Relaxed structures from a DFT study of interstitial H near the interface of Si4O5N2 on Si(001)

They can include metastable forms and reference structures, such as a clean host or a free molecule. Learned potentials proposed many of the starting structures, and made any amorphous part.

A periodic cell (H7N22O54Si154, charge -1), relaxed in HSE06:
237
Lattice="11.5491 0 0 0 11.5491 0 -0.5436 -0.5228 28.8671" pbc="T T T"
O 10.9 7.29 0.15
O 0.474 11.307 0.271
O 3.338 11.321 0.362
Si 9.236 3.791 0.531
Si 10.382 11.4 0.453
O 5.163 6.045 0.62
H 8.011 1.051 0.725
Si 2.194 3.545 0.679
Si 4.578 7.551 0.695
Si 4.979 11.276 0.653
Si 5.193 3.284 0.83
Si 9.469 7.42 1.018
Si 2.279 7.583 1.064
Si 1.88 11.355 1.146
Si 9.215 1.63 1.546
O 5.565 8.089 1.87
Si 9.586 9.568 1.954
Si 5.479 5.237 2.052
Si 1.8 5.514 2.055
Si 5.48 1.479 2.171
Si 9.392 5.46 2.218
Si 1.784 1.83 2.27
Si 5.566 9.681 2.309
Si 1.832 9.431 2.412
Si 7.558 1.775 3.326
Si 11.223 1.876 3.339
Si 11.403 5.537 3.45
Si 7.411 5.604 3.43
Si 7.652 9.672 3.397
Si 3.66 5.563 3.527
Si 11.346 9.467 3.538
Si 3.671 1.74 3.629
Si 3.712 9.581 3.757
Si 7.518 7.623 4.705
Si 11.366 -0.051 4.76
Si 7.585 -0.044 4.835
Si 7.503 3.676 4.79
Si 11.366 7.496 4.815
Si 3.701 3.689 4.935
Si 11.397 3.662 4.859
Si 3.713 7.523 4.885
Si 3.642 -0.081 5.062
Si 9.421 7.54 6.144
Si 1.656 -0.107 6.248
Si 9.493 -0.093 6.19
Si 5.642 3.691 6.244
Si 9.442 3.716 6.177
Si 1.744 7.539 6.193
Si 5.657 7.564 6.19
Si 5.661 11.433 6.23
Si 1.747 3.7 6.251
Si 1.715 9.486 7.534
Si 9.454 9.493 7.508
Si 1.73 1.787 7.612
Si 5.632 1.774 7.604
Si 9.462 1.802 7.574
Si 1.758 5.641 7.592
Si 5.649 5.643 7.57
Si 9.434 5.64 7.551
Si 5.62 9.49 7.559
Si 3.683 1.76 8.924
Si 7.546 1.768 8.948
Si 11.365 5.648 8.936
Si 3.703 5.653 8.934
Si 3.651 9.502 8.875
Si 7.547 9.5 8.909
Si 11.365 9.495 8.904
Si 11.373 1.789 8.961
Si 7.543 5.641 8.954
Si -0.168 -0.151 10.313
Si 3.664 -0.16 10.287
Si 7.531 -0.151 10.323
Si -0.167 3.707 10.295
Si 3.69 3.687 10.262
Si 7.529 3.691 10.278
Si -0.166 7.602 10.278
Si 3.663 7.613 10.268
Si 7.538 7.595 10.283
Si 1.777 3.67 11.637
Si 5.604 3.693 11.628
Si 9.444 3.655 11.617
Si 9.469 7.62 11.631
Si 5.59 7.674 11.613
Si 1.768 -0.161 11.69
Si 5.571 -0.152 11.663
Si 9.463 -0.146 11.684
Si 1.75 7.575 11.663
Si 9.487 5.625 12.839
Si 5.542 5.704 12.842
Si 5.568 1.767 13.016
Si 1.76 5.599 12.963
Si 1.75 1.767 13.059
Si 9.448 1.772 13.055
Si 1.806 9.475 13.086
Si 5.62 9.534 13.115
Si 9.452 9.506 13.079
Si 7.519 5.783 14.034
Si -0.209 5.45 14.249
Si 3.701 5.681 14.304
Si -0.181 1.722 14.439
Si 7.484 1.732 14.38
Si 3.678 1.821 14.435
Si -0.15 9.431 14.404
Si 3.716 9.467 14.529
Si 7.559 9.635 14.519
Si 7.333 3.87 15.28
Si -0.123 7.372 15.532
Si 7.533 7.551 15.582
Si 3.614 3.817 15.741
Si -0.187 -0.222 15.809
Si 3.732 -0.091 15.816
Si -0.264 3.627 15.832
Si 3.741 7.475 15.867
Si 7.617 -0.003 16.059
Si 9.064 3.869 16.748
Si 5.625 4.452 16.79
Si 9.484 7.083 16.773
Si 5.787 6.802 16.943
Si 1.694 6.88 16.922
Si 1.744 0.196 17.021
H 1.729 1.696 17.022
Si 1.706 4.377 17.059
Si 5.57 -0.03 17.315
N 9.286 5.434 17.418
Si 9.676 -0.03 17.476
O 8.293 2.765 17.77
O 1.393 7.839 18.23
O 5.351 10.126 18.215
O 6.034 3.954 18.336
N 5.638 1.354 18.43
N 9.756 7.642 18.41
O 10.234 1.119 18.54
O 1.98 3.716 18.546
O 6.291 6.984 18.5
O 9.467 10.239 18.451
Si 6.893 2.603 18.6
Si 9.691 6.019 18.951
Si 1.84 -0.044 19.357
Si 9.38 8.947 19.417
O 11.122 5.461 19.463
N 3.554 -0.093 19.616
O 3.415 8.678 19.576
Si 4.422 9.953 19.559
Si 1.809 8.377 19.687
Si 4.532 1.331 19.795
N 1.04 1.495 19.945
Si 7.135 7.076 19.884
Si 10.865 1.323 20.04
Si 1.917 3.047 20.025
N 7.795 8.679 20.015
N 1.186 9.995 20.045
O 7.398 2.316 20.1
N 8.478 5.939 20.129
N 3.474 2.529 20.573
O 1.348 7.109 20.679
O 10.373 9.035 20.747
O 7.55 -0.296 20.827
Si 0.434 5.711 20.82
O 5.408 9.719 20.814
O 10.613 -0.007 20.908
O 10.143 2.491 20.907
H 6.131 6.853 20.926
O 1.315 4.304 20.962
Si 7.01 9.749 21.079
Si 7.04 1.194 21.235
Si -0.098 10.194 21.178
N 5.361 1.173 21.34
Si 9.001 5.657 21.738
N 10.737 5.873 22.029
H 2.899 0.518 22.082
Si 3.872 1.613 22.076
O 8.623 4.161 22.212
Si 9.247 2.678 22.27
O 7.983 1.669 22.454
O 8.068 6.699 22.555
O 7.305 9.268 22.606
O 0.545 10.367 22.664
Si 7.207 7.819 23.33
O 5.617 7.452 23.377
O 3.945 2.042 23.644
O 10.158 2.455 23.573
Si 10.944 6.158 23.722
H 1.196 4.678 23.762
O 10.811 7.742 24.052
Si 1.001 10.891 24.161
N 0.834 5.445 24.311
O 2.501 -0.054 24.36
H 7.053 4.372 24.35
O 9.614 5.553 24.445
O 3.215 8.103 24.352
O 0.045 0.558 24.602
Si 4.694 7.528 24.707
Si 3.579 1.037 24.919
Si 10.479 1.666 24.947
N 7.806 7.751 24.929
N 0.87 9.487 25.125
N 7.083 4.962 25.167
Si 8.357 6.092 25.323
Si 10.896 8.751 25.324
O 9.769 9.901 25.348
O 4.899 0.242 25.406
O 4.586 6.04 25.371
O 9.204 0.904 25.585
Si 2.182 8.501 25.558
N 5.359 8.627 25.848
O 11 2.767 25.991
Si 1.321 5.54 25.969
N 7.269 10.551 26.035
O 3.038 1.955 26.132
Si 7.04 8.832 26.059
Si 5.712 5.158 26.173
O 1.78 7.07 26.205
Si 8.912 10.989 26.215
O 2.448 4.462 26.39
Si 5.923 -0.074 26.65
O 10.857 7.907 26.694
O 2.94 9.368 26.675
N 5.065 3.697 26.796
N 8.851 6.157 26.94
Si 3.384 3.293 27.025
N -0.026 5.247 27.004
O 6.453 1.341 27.222
Si 4.437 9.118 27.204
Si -0.414 3.605 27.365
O 6.277 6.057 27.407
Si 10.439 6.511 27.419
O 7.449 8.377 27.564
O 9.34 10.912 27.765
Si 6.06 2.769 27.911
N 5.091 10.561 27.886
Si 7.617 6.791 27.959
O 0.72 2.856 28.219
O 9.864 3.557 28.318
O 4.363 7.92 28.266
O 7.402 3.514 28.407
H 1.217 7.287 28.571
N 3.183 2.992 28.738

A periodic cell (H7N22O54Si154, net moment 1 μB), relaxed in HSE06:
237
Lattice="11.5491 0 0 0 11.5491 0 -0.5436 -0.5228 28.8671" pbc="T T T"
O 10.877 7.263 0.145
Si 9.145 4.004 0.293
O 0.423 11.28 0.319
O 3.324 11.29 0.365
Si 10.336 11.306 0.544
O 5.166 6.042 0.591
Si 4.967 11.252 0.649
H 9.049 2.569 0.733
Si 2.19 3.567 0.673
Si 4.579 7.549 0.662
Si 5.187 3.306 0.788
Si 9.438 7.396 0.994
Si 2.282 7.566 1.045
Si 1.865 11.312 1.15
O 5.564 8.07 1.848
Si 5.467 5.237 2.03
Si 9.572 9.508 1.991
Si 5.513 1.478 2.116
Si 1.816 5.507 2.058
Si 9.645 1.316 2.216
Si 1.867 1.8 2.24
Si 9.377 5.427 2.173
Si 5.558 9.654 2.311
Si 1.839 9.393 2.418
Si 7.572 1.655 3.345
Si 11.398 5.498 3.41
Si 7.406 5.553 3.402
Si 7.637 9.617 3.415
Si 3.669 5.544 3.528
Si 11.359 9.412 3.547
Si 3.732 1.703 3.635
Si 11.47 1.766 3.557
Si 3.716 9.54 3.765
Si 7.52 7.561 4.705
Si 7.513 3.619 4.756
Si 11.363 7.438 4.815
Si 3.723 3.66 4.927
Si 11.403 3.677 4.894
Si 3.72 7.487 4.898
Si 7.582 11.422 4.876
Si 11.431 11.365 4.875
Si 3.671 11.424 5.07
Si 9.422 7.493 6.147
Si 5.662 3.639 6.237
Si 9.431 3.668 6.184
Si 1.749 7.485 6.197
Si 5.666 7.513 6.199
Si 9.501 11.407 6.219
Si 1.774 3.657 6.259
Si 1.726 11.369 6.32
Si 5.667 11.373 6.267
Si 9.462 9.44 7.525
Si 1.747 1.748 7.631
Si 5.642 1.732 7.613
Si 9.471 1.76 7.589
Si 1.77 5.596 7.602
Si 5.665 5.592 7.573
Si 9.435 5.598 7.557
Si 1.746 9.409 7.574
Si 5.631 9.429 7.582
Si 3.698 1.726 8.94
Si 3.719 5.606 8.94
Si 11.371 5.605 8.939
Si 3.673 9.44 8.908
Si 7.558 9.457 8.927
Si 11.377 9.453 8.916
Si 7.553 1.731 8.959
Si -0.166 1.753 8.971
Si 7.55 5.603 8.966
Si 7.539 -0.188 10.332
Si 3.701 3.65 10.277
Si -0.159 3.671 10.304
Si 7.537 3.655 10.288
Si -0.159 7.56 10.286
Si 3.68 7.557 10.291
Si 7.548 7.555 10.298
Si 3.674 11.349 10.294
Si -0.159 11.36 10.319
Si 1.784 3.639 11.644
Si 9.452 3.623 11.624
Si 5.614 3.662 11.639
Si 5.603 7.636 11.631
Si 9.479 7.587 11.642
Si 1.776 -0.193 11.695
Si 5.579 -0.184 11.671
Si 9.471 -0.176 11.69
Si 1.757 7.537 11.672
Si 9.496 5.594 12.847
Si 5.552 5.669 12.856
Si 5.575 1.737 13.023
Si 1.764 5.566 12.972
Si 1.756 1.738 13.064
Si 9.454 1.742 13.06
Si 1.811 9.445 13.09
Si 5.627 9.505 13.123
Si 9.459 9.478 13.085
Si 7.53 5.757 14.041
Si -0.204 5.423 14.256
Si 3.705 5.655 14.309
Si -0.175 1.701 14.444
Si 7.491 1.709 14.384
Si 3.683 1.799 14.438
Si -0.144 9.409 14.41
Si 3.721 9.446 14.533
Si 7.565 9.616 14.524
Si 7.338 3.845 15.284
Si -0.12 7.349 15.533
Si 7.537 7.531 15.581
Si 3.614 3.795 15.746
Si -0.181 -0.239 15.812
Si 3.736 -0.109 15.819
Si -0.262 3.605 15.84
Si 3.743 7.455 15.865
Si 7.622 -0.02 16.066
Si 9.066 3.85 16.754
Si 5.626 4.439 16.785
Si 9.486 7.065 16.771
Si 5.787 6.788 16.939
Si 1.697 6.864 16.922
Si 1.748 0.191 17.02
H 1.735 1.691 17.006
Si 1.706 4.363 17.061
Si 5.573 -0.037 17.32
N 9.284 5.417 17.421
Si 9.682 -0.037 17.478
O 8.292 2.75 17.775
O 1.4 7.828 18.224
O 5.349 10.12 18.217
O 6.032 3.951 18.332
N 5.639 1.348 18.432
N 9.755 7.63 18.404
O 9.479 10.228 18.445
O 10.233 1.111 18.544
O 6.283 6.979 18.495
Si 6.89 2.601 18.603
O 1.972 3.715 18.552
Si 9.682 6.01 18.953
Si 1.836 -0.043 19.355
Si 9.382 8.937 19.409
O 11.109 5.45 19.472
N 3.549 -0.094 19.616
O 3.416 8.675 19.581
Si 4.419 9.952 19.561
Si 1.81 8.374 19.681
Si 4.527 1.33 19.793
Si 7.126 7.083 19.878
Si 10.859 1.317 20.047
N 1.034 1.493 19.95
Si 1.907 3.048 20.031
N 7.793 8.684 20.001
N 1.181 9.991 20.03
O 7.385 2.337 20.109
N 8.466 5.945 20.129
N 3.468 2.531 20.571
O 1.345 7.11 20.675
O 10.373 9.023 20.742
O 7.549 -0.277 20.8
Si 0.427 5.718 20.82
O 5.411 9.725 20.814
O 10.613 -0.015 20.916
O 10.134 2.482 20.916
H 6.124 6.868 20.924
O 1.304 4.306 20.971
Si 7.015 9.767 21.057
Si 7.03 1.203 21.231
Si -0.097 10.183 21.165
N 5.352 1.172 21.341
Si 8.992 5.672 21.735
N 10.726 5.912 22.028
H 2.891 0.526 22.085
Si 3.865 1.62 22.07
O 8.623 4.174 22.214
Si 9.231 2.684 22.271
O 7.966 1.676 22.458
O 8.062 6.713 22.562
O 7.33 9.303 22.588
O 0.56 10.341 22.649
Si 7.212 7.86 23.311
O 5.617 7.511 23.355
O 3.937 2.054 23.64
O 10.124 2.466 23.588
H 1.228 4.797 23.711
Si 10.926 6.217 23.714
O 10.76 7.796 24.086
Si 1.001 10.892 24.134
H 7.043 4.423 24.314
N 0.833 5.526 24.288
O 3.21 8.17 24.335
O 2.5 -0.05 24.357
O 9.612 5.582 24.444
O 0.024 0.549 24.549
Si 4.688 7.588 24.676
Si 3.562 1.056 24.909
Si 10.504 1.679 24.94
N 7.806 7.802 24.915
N 7.061 5.013 25.131
N 0.861 9.514 25.134
O 4.555 6.094 25.326
Si 8.344 6.136 25.296
O 4.89 0.295 25.437
Si 10.89 8.789 25.367
O 9.776 9.945 25.502
Si 2.184 8.543 25.553
O 9.256 0.959 25.683
N 5.363 8.674 25.83
O -0.424 2.779 25.936
Si 1.32 5.596 25.939
Si 7.047 8.884 26.044
O 2.993 1.971 26.114
Si 5.681 5.212 26.12
N 7.273 10.61 26.059
O 1.808 7.109 26.21
Si 8.905 11.056 26.312
O 2.412 4.486 26.368
Si 5.918 -0.031 26.667
N 5.014 3.74 26.725
O 10.881 7.932 26.732
O 2.944 9.411 26.671
N 8.835 6.201 26.918
Si 3.347 3.316 26.982
N -0.024 5.287 26.969
Si 4.441 9.145 27.188
O 6.457 1.379 27.274
Si -0.388 3.641 27.294
O 6.238 6.132 27.347
Si 10.426 6.527 27.406
O 7.448 8.423 27.555
Si 6.013 2.849 27.835
O 9.215 -0.505 27.912
Si 7.589 6.829 27.922
N 5.096 10.579 27.896
O 9.801 3.607 28.119
O 7.302 3.742 28.223
O 0.65 2.897 28.268
O 4.357 7.948 28.255
H 1.195 7.271 28.564
N 3.164 2.998 28.705

A periodic cell (H7N22O54Si154, charge +1), relaxed in HSE06:
237
Lattice="11.5491 0 0 0 11.5491 0 -0.5436 -0.5228 28.8671" pbc="T T T"
O 10.921 7.292 0.143
O 0.473 11.252 0.233
O 3.33 11.284 0.33
Si 10.393 11.345 0.431
Si 9.323 3.898 0.527
O 5.144 6.024 0.605
Si 4.964 11.206 0.617
Si 2.177 3.577 0.656
Si 4.575 7.536 0.664
Si 5.15 3.301 0.814
Si 9.481 7.455 0.975
Si 2.276 7.58 1.028
Si 1.878 11.306 1.113
Si 9.891 1.822 1.648
O 5.552 8.058 1.861
Si 5.45 5.237 2.046
Si 1.798 5.526 2.043
Si 9.578 9.58 1.962
Si 5.374 1.456 2.115
Si 1.84 1.806 2.207
Si 9.387 5.531 2.225
Si 5.54 9.646 2.301
H 8.456 1.515 2.357
Si 1.832 9.406 2.402
Si 7.383 5.614 3.402
Si 11.405 5.561 3.435
Si 7.626 9.645 3.384
Si 7.238 1.727 3.526
Si 11.405 1.844 3.464
Si 3.643 5.567 3.525
Si 11.347 9.444 3.524
Si 3.644 1.722 3.671
Si 3.698 9.558 3.758
Si 7.503 7.608 4.713
Si 7.473 3.725 4.808
Si 11.353 7.492 4.827
Si 11.354 11.421 4.805
Si 3.678 3.696 4.933
Si 11.373 3.715 4.874
Si 3.696 7.511 4.896
Si 7.55 11.409 4.897
Si 3.622 11.433 5.073
Si 9.405 7.529 6.149
Si 9.476 -0.107 6.224
Si 9.418 3.696 6.193
Si 1.73 7.531 6.202
Si 5.639 7.551 6.197
Si 1.732 3.686 6.262
Si 5.602 3.68 6.263
Si 1.652 11.426 6.28
Si 5.614 11.406 6.277
Si 9.437 9.47 7.528
Si 1.715 1.778 7.628
Si 5.618 1.764 7.622
Si 9.447 1.791 7.597
Si 1.736 5.631 7.598
Si 5.636 5.638 7.584
Si 9.414 5.632 7.559
Si 1.697 9.465 7.555
Si 5.601 9.458 7.588
Si 3.667 1.751 8.94
Si 3.684 5.637 8.939
Si 11.347 5.633 8.945
Si 3.631 9.487 8.895
Si 7.532 9.486 8.928
Si 11.348 9.482 8.922
Si 7.53 1.757 8.966
Si 11.36 1.778 8.978
Si 7.528 5.629 8.967
Si -0.181 -0.164 10.326
Si 3.651 -0.171 10.298
Si 7.518 -0.164 10.337
Si -0.18 3.697 10.308
Si 3.678 3.677 10.274
Si 7.517 3.682 10.29
Si -0.183 7.586 10.29
Si 3.647 7.594 10.279
Si 7.526 7.581 10.296
Si 9.432 3.644 11.628
Si 1.765 3.66 11.646
Si 5.592 3.683 11.637
Si 9.456 7.608 11.643
Si 5.576 7.662 11.62
Si 1.756 -0.171 11.7
Si 5.558 -0.162 11.673
Si 9.451 -0.155 11.696
Si 1.736 7.56 11.672
Si 9.477 5.614 12.849
Si 5.531 5.694 12.849
Si 5.558 1.758 13.023
Si 1.749 5.587 12.973
Si 1.741 1.757 13.066
Si 9.439 1.762 13.064
Si 1.797 9.463 13.091
Si 5.61 9.523 13.121
Si 9.442 9.495 13.086
Si 7.508 5.777 14.039
Si -0.219 5.438 14.255
Si 3.692 5.672 14.309
Si -0.188 1.712 14.445
Si 7.475 1.725 14.385
Si 3.67 1.813 14.44
Si -0.158 9.421 14.406
Si 3.708 9.458 14.534
Si 7.549 9.628 14.523
Si 7.324 3.862 15.282
Si -0.129 7.363 15.53
Si 7.524 7.545 15.586
Si 3.608 3.809 15.744
Si -0.188 -0.232 15.809
Si 3.729 -0.099 15.818
Si -0.27 3.617 15.837
Si 3.735 7.467 15.87
Si 7.614 -0.011 16.06
Si 9.061 3.862 16.747
Si 5.619 4.446 16.794
Si 9.479 7.079 16.77
Si 5.78 6.796 16.949
Si 1.686 6.875 16.922
Si 1.743 0.192 17.02
H 1.724 1.692 17.006
Si 1.7 4.372 17.059
Si 5.57 -0.036 17.316
N 9.285 5.428 17.411
Si 9.677 -0.037 17.475
O 8.29 2.756 17.763
O 1.387 7.838 18.223
O 5.353 10.119 18.209
O 6.034 3.948 18.335
N 5.642 1.348 18.426
N 9.757 7.636 18.404
O 9.464 10.233 18.446
O 10.24 1.114 18.53
O 1.979 3.711 18.541
O 6.285 6.976 18.502
Si 6.894 2.598 18.599
Si 9.695 6.013 18.944
Si 1.844 -0.047 19.355
Si 9.382 8.941 19.413
O 11.127 5.454 19.454
N 3.557 -0.097 19.612
O 3.417 8.673 19.565
Si 4.423 9.947 19.554
Si 1.812 8.375 19.679
Si 4.536 1.325 19.79
N 1.045 1.491 19.941
Si 7.137 7.068 19.881
Si 10.87 1.319 20.03
Si 1.92 3.043 20.021
N 7.797 8.671 20.012
N 1.189 9.992 20.038
O 7.402 2.313 20.099
N 8.482 5.932 20.122
N 3.48 2.528 20.566
O 1.355 7.106 20.671
O 10.376 9.03 20.743
O 7.553 -0.301 20.822
Si 0.445 5.708 20.805
O 5.409 9.711 20.81
O 10.615 -0.008 20.903
O 10.145 2.489 20.893
H 6.143 6.842 20.933
O 1.323 4.302 20.959
Si 7.01 9.745 21.068
Si 7.043 1.188 21.23
Si -0.096 10.192 21.165
N 5.364 1.167 21.337
Si 9.015 5.646 21.723
N 10.749 5.876 22.019
H 2.898 0.532 22.087
Si 3.878 1.62 22.066
O 8.637 4.156 22.216
Si 9.251 2.669 22.254
O 7.988 1.662 22.451
O 8.096 6.683 22.564
O 7.306 9.262 22.599
O 0.55 10.366 22.655
Si 7.223 7.81 23.306
O 5.639 7.416 23.365
O 3.96 2.047 23.641
O 10.169 2.44 23.557
H 1.301 4.78 23.694
Si 10.961 6.163 23.703
O 10.806 7.744 24.065
Si 1.018 10.889 24.14
H 7.076 4.382 24.34
N 0.861 5.464 24.293
O 3.236 8.083 24.337
O 2.521 -0.06 24.36
O 9.652 5.541 24.454
O 0.061 0.548 24.608
Si 4.713 7.506 24.685
Si 3.589 1.042 24.902
Si 10.501 1.665 24.924
N 7.826 7.75 24.912
N 0.892 9.486 25.111
N 7.12 4.949 25.175
Si 8.387 6.096 25.3
Si 10.919 8.758 25.324
O 4.914 0.268 25.425
O 4.615 6.027 25.383
O 9.791 9.908 25.398
Si 2.204 8.501 25.535
O 9.23 0.921 25.605
N 5.38 8.616 25.822
Si 1.354 5.556 25.939
O 11.035 2.772 25.965
Si 7.059 8.833 26.024
N 7.279 10.556 26.02
O 3.046 1.956 26.125
Si 5.747 5.147 26.17
O 1.816 7.078 26.21
Si 8.914 11.007 26.21
O 2.472 4.469 26.378
Si 5.933 -0.085 26.647
O 10.894 7.931 26.711
O 2.964 9.367 26.656
N 5.1 3.679 26.804
N 8.877 6.18 26.925
Si 3.401 3.295 26.994
N 0.008 5.268 26.981
Si 4.458 9.094 27.169
O 6.476 1.291 27.315
Si -0.405 3.636 27.312
O 6.308 6.022 27.431
Si 10.467 6.526 27.401
O 7.449 8.388 27.545
O 9.264 10.966 27.803
Si 6.053 2.739 27.933
Si 7.636 6.807 27.926
N 5.111 10.529 27.881
O 9.824 3.658 28.214
O 4.381 7.906 28.248
O 0.641 2.856 28.257
H 1.211 7.299 28.542
O 7.39 3.398 28.561
N 3.156 3.004 28.712

A periodic cell (H7N22O54Si154, net moment 1 μB), relaxed in HSE06:
237
Lattice="11.5491 0 0 0 11.5491 0 -0.5436 -0.5228 28.8671" pbc="T T T"
O 10.909 7.29 0.151
O 0.531 11.244 0.185
O 3.372 11.309 0.352
Si 10.457 11.358 0.432
Si 9.261 3.824 0.545
O 5.162 6.039 0.614
Si 5.008 11.258 0.647
Si 2.189 3.557 0.653
Si 4.583 7.547 0.682
Si 5.185 3.294 0.827
H 8.361 0.782 1.042
Si 9.472 7.443 0.997
Si 2.282 7.575 1.041
Si 1.909 11.316 1.108
Si 9.377 1.727 1.733
O 5.562 8.078 1.869
Si 1.796 5.513 2.04
Si 9.592 9.582 1.963
Si 5.47 5.241 2.051
Si 5.474 1.484 2.163
Si 1.796 1.803 2.207
Si 9.374 5.499 2.22
Si 5.566 9.669 2.307
Si 1.845 9.414 2.401
Si 7.52 1.824 3.369
Si 11.293 1.794 3.377
Si 11.394 5.538 3.426
Si 7.391 5.625 3.43
Si 7.647 9.686 3.394
Si 3.646 5.563 3.519
Si 11.358 9.437 3.524
Si 3.654 1.728 3.625
Si 3.713 9.572 3.756
Si 7.507 7.636 4.707
Si 7.57 -0.034 4.832
Si 7.454 3.715 4.813
Si 11.335 3.666 4.833
Si 11.355 7.478 4.816
Si 11.347 11.427 4.792
Si 3.671 3.686 4.921
Si 3.7 7.516 4.884
Si 3.63 -0.091 5.057
Si 9.408 7.538 6.143
Si 5.645 -0.111 6.231
Si 9.463 -0.099 6.204
Si 1.709 3.673 6.224
Si 9.401 3.712 6.183
Si 1.732 7.532 6.189
Si 5.642 7.568 6.19
Si 1.655 -0.113 6.257
Si 5.596 3.699 6.256
Si 1.696 9.475 7.536
Si 9.435 9.485 7.516
Si 1.709 1.783 7.614
Si 5.613 1.776 7.606
Si 9.445 1.8 7.581
Si 1.726 5.624 7.573
Si 9.416 5.641 7.552
Si 5.624 5.651 7.575
Si 5.605 9.492 7.557
Si 3.664 1.76 8.925
Si 3.673 5.646 8.924
Si 11.346 5.643 8.935
Si 3.635 9.503 8.873
Si 7.527 9.497 8.913
Si 11.347 9.494 8.907
Si 7.526 1.766 8.951
Si 11.355 1.787 8.965
Si 7.523 5.638 8.953
Si -0.183 -0.153 10.316
Si 3.646 -0.161 10.286
Si 7.515 -0.153 10.324
Si -0.182 3.706 10.297
Si 3.674 3.686 10.261
Si 7.514 3.69 10.279
Si -0.182 7.599 10.277
Si 3.64 7.608 10.259
Si 7.521 7.591 10.282
Si 1.763 3.67 11.638
Si 5.589 3.692 11.627
Si 9.43 3.654 11.618
Si 9.452 7.618 11.63
Si 5.569 7.669 11.606
Si 1.753 -0.162 11.691
Si 5.555 -0.153 11.662
Si 9.447 -0.146 11.685
Si 1.734 7.575 11.662
Si 9.475 5.625 12.839
Si 5.527 5.703 12.84
Si 5.555 1.767 13.015
Si 1.748 5.599 12.963
Si 1.738 1.767 13.059
Si 9.436 1.771 13.055
Si 1.793 9.474 13.086
Si 5.605 9.53 13.11
Si 9.439 9.504 13.077
Si 7.506 5.785 14.032
Si -0.221 5.451 14.248
Si 3.689 5.681 14.303
Si -0.191 1.722 14.439
Si 7.472 1.733 14.379
Si 3.667 1.821 14.434
Si -0.163 9.431 14.402
Si 3.705 9.466 14.528
Si 7.545 9.634 14.514
Si 7.323 3.871 15.278
Si -0.132 7.373 15.53
Si 7.523 7.552 15.581
Si 3.606 3.818 15.739
Si -0.193 -0.222 15.806
Si 3.725 -0.091 15.814
Si -0.272 3.628 15.831
Si 3.733 7.476 15.866
Si 7.61 -0.003 16.055
Si 9.058 3.871 16.745
Si 5.617 4.454 16.789
Si 9.476 7.086 16.771
Si 5.779 6.804 16.945
Si 1.685 6.884 16.921
Si 1.739 0.197 17.019
H 1.721 1.696 17.013
Si 1.698 4.38 17.057
Si 5.566 -0.028 17.313
N 9.281 5.436 17.415
Si 9.672 -0.03 17.473
O 8.288 2.764 17.762
O 1.387 7.845 18.226
O 5.349 10.127 18.21
O 6.03 3.955 18.333
N 5.636 1.355 18.426
N 9.753 7.644 18.406
O 9.461 10.241 18.448
O 10.234 1.119 18.533
O 1.976 3.719 18.542
O 6.288 6.985 18.499
Si 6.89 2.604 18.596
Si 9.69 6.022 18.947
Si 1.839 -0.041 19.355
Si 9.379 8.949 19.415
O 11.121 5.463 19.46
N 3.553 -0.09 19.613
O 3.413 8.68 19.57
Si 4.421 9.955 19.555
Si 1.808 8.381 19.683
Si 4.531 1.333 19.791
N 1.04 1.498 19.941
Si 7.134 7.077 19.882
Si 10.865 1.326 20.032
Si 1.916 3.05 20.021
N 7.794 8.68 20.015
N 1.186 9.999 20.045
O 7.397 2.319 20.096
N 8.479 5.942 20.127
N 3.474 2.533 20.569
O 1.351 7.113 20.674
O 10.373 9.04 20.746
O 7.55 -0.294 20.825
Si 0.438 5.715 20.813
O 5.407 9.72 20.811
O 10.614 -0.001 20.908
O 10.141 2.497 20.894
H 6.135 6.853 20.929
O 1.317 4.308 20.96
Si 7.008 9.752 21.075
Si 7.039 1.196 21.231
Si -0.098 10.199 21.175
N 5.36 1.175 21.337
Si 9.008 5.659 21.731
N 10.744 5.882 22.026
H 2.895 0.531 22.085
Si 3.873 1.62 22.071
O 8.632 4.165 22.215
Si 9.249 2.679 22.258
O 7.984 1.673 22.45
O 8.082 6.697 22.561
O 7.305 9.271 22.604
O 0.544 10.373 22.666
Si 7.217 7.821 23.32
O 5.63 7.442 23.375
O 3.956 2.046 23.643
O 10.169 2.448 23.556
H 1.249 4.731 23.734
Si 10.953 6.166 23.716
O 10.811 7.748 24.066
Si 1.013 10.895 24.156
H 7.063 4.386 24.341
N 0.846 5.457 24.309
O 2.517 -0.056 24.364
O 9.633 5.552 24.45
O 3.228 8.101 24.352
O 0.059 0.561 24.613
Si 4.707 7.525 24.701
Si 3.589 1.044 24.913
Si 10.489 1.671 24.931
N 7.821 7.757 24.922
N 0.884 9.492 25.126
N 7.1 4.963 25.168
Si 8.372 6.098 25.313
Si 10.912 8.757 25.333
O 4.915 0.266 25.424
O 4.6 6.041 25.379
O 9.788 9.909 25.396
O 9.214 0.917 25.583
Si 2.196 8.505 25.556
N 5.375 8.63 25.84
O 10.994 2.78 25.978
Si 1.334 5.549 25.962
Si 7.056 8.839 26.045
N 7.284 10.56 26.039
O 3.043 1.96 26.128
Si 5.729 5.158 26.17
O 1.795 7.077 26.212
Si 8.92 11.01 26.222
O 2.463 4.472 26.39
Si 5.938 -0.072 26.655
O 10.875 7.918 26.709
O 2.957 9.371 26.676
N 5.083 3.692 26.796
N 8.864 6.163 26.936
Si 3.394 3.297 27.012
N -0.013 5.254 27.001
Si 4.455 9.113 27.194
O 6.476 1.319 27.287
Si -0.411 3.614 27.347
O 6.292 6.047 27.417
Si 10.452 6.516 27.415
O 7.459 8.386 27.556
O 9.318 10.988 27.799
Si 6.062 2.766 27.92
Si 7.627 6.802 27.943
N 5.118 10.549 27.889
O 0.717 2.852 28.2
O 9.876 3.564 28.323
O 4.38 7.919 28.262
O 7.409 3.48 28.45
H 1.217 7.295 28.553
N 3.183 2.996 28.73
